Relaxed crystal structures

GaAlO3 (R-3), relaxed in HSE06:
{"group": "R-3", "cell": {"a": 4.864, "c": 13.233}, "sites": [["Ga", "6c", 0, 0, 0.3585], ["Al", "6c", 0, 0, 0.1511], ["O", "18f", 0.31, 0.0101, 0.2473]]}

InAlO3 (R-3), relaxed in HSE06:
{"group": "R-3", "cell": {"a": 5.086, "c": 13.994}, "sites": [["In", "6c", 0, 0, 0.3638], ["Al", "6c", 0, 0, 0.1545], ["O", "18f", 0.3157, 0.0324, 0.2425]]}

ZnAl2O4 (Fd-3m), relaxed in HSEsol:
{"group": "Fd-3m", "origin": 2, "cell": {"a": 8.026}, "sites": [["Zn", "8a", 0.125, 0.125, 0.125], ["Al", "16d", 0.5, 0.5, 0.5], ["O", "32e", 0.264, 0.264, 0.264]]}

Al2HfO5 (Cmcm), relaxed in HSEsol:
{"group": "Cmcm", "cell": {"a": 3.624, "b": 9.458, "c": 10.117}, "sites": [["Hf", "4c", 0, 0.1894, 0.25], ["Al", "8f", 0, 0.1368, 0.5478], ["O", "4c", 0, 0.7787, 0.25], ["O", "8f", 0, 0.0406, 0.1129], ["O", "8f", 0, 0.31, 0.0618]]}

GaAlO3 (P2/c), relaxed in HSE06:
{"group": "P2/c", "cell": {"a": 7.185, "b": 4.855, "c": 5.213, "beta": 95.5}, "sites": [["Ga", "4g", 0.1108, 0.2499, 0.0421], ["Al", "4g", 0.5979, 0.75, 0.5442], ["O", "2e", 0, 0.5557, 0.25], ["O", "2f", 0.5, 0.9462, 0.25], ["O", "4g", 0.1616, 0.104, 0.4062], ["O", "4g", 0.6445, 0.5915, 0.8992]]}

Al2GeO5 (Pnnm), relaxed in HSE06:
{"group": "Pnnm", "cell": {"a": 7.934, "b": 8.048, "c": 5.661}, "sites": [["Al", "4e", 0, 0, 0.2432], ["Al", "4g", 0.3713, 0.1377, 0.5], ["Ge", "4g", 0.2457, 0.2472, 0], ["O", "4g", 0.4292, 0.3612, 0.5], ["O", "4g", 0.432, 0.3647, 0], ["O", "4g", 0.0971, 0.4032, 0], ["O", "8h", 0.2285, 0.123, 0.251]]}

GaAlO3 (P21/c), relaxed in HSE06:
{"group": "P2_1/c", "cell": {"a": 7.154, "b": 4.864, "c": 5.222, "beta": 95.57}, "sites": [["Ga", "4e", 0.1482, 0.0028, 0.7159], ["Al", "4e", 0.3562, -0.0027, 0.3009], ["O", "4e", 0.2582, 0.3046, 0.5113], ["O", "4e", 0.4082, 0.8397, 0.6476], ["O", "4e", 0.1035, 0.8559, 0.3427]]}

GaAlO3 (Pna21), relaxed in HSE06:
{"group": "Pna2_1", "cell": {"a": 4.921, "b": 8.451, "c": 9.135}, "sites": [["Al", "4a", 0.6905, 0.8366, 0.0086], ["Ga", "4a", 0.1924, 0.351, 0.7923], ["Ga", "4a", 0.8122, 0.6499, 0.6976], ["Al", "4a", 0.6797, 0.479, 1], ["O", "4a", 0.3526, 0.8377, 0.9], ["O", "4a", 0.0133, 0.4831, 0.6279], ["O", "4a", 0.4633, 0.6626, 0.6351], ["O", "4a", 0.5317, 0.671, 0.1191], ["O", "4a", 0.8386, 0.3373, 0.8738], ["O", "4a", 0.3545, 0.5065, 0.9062]]}
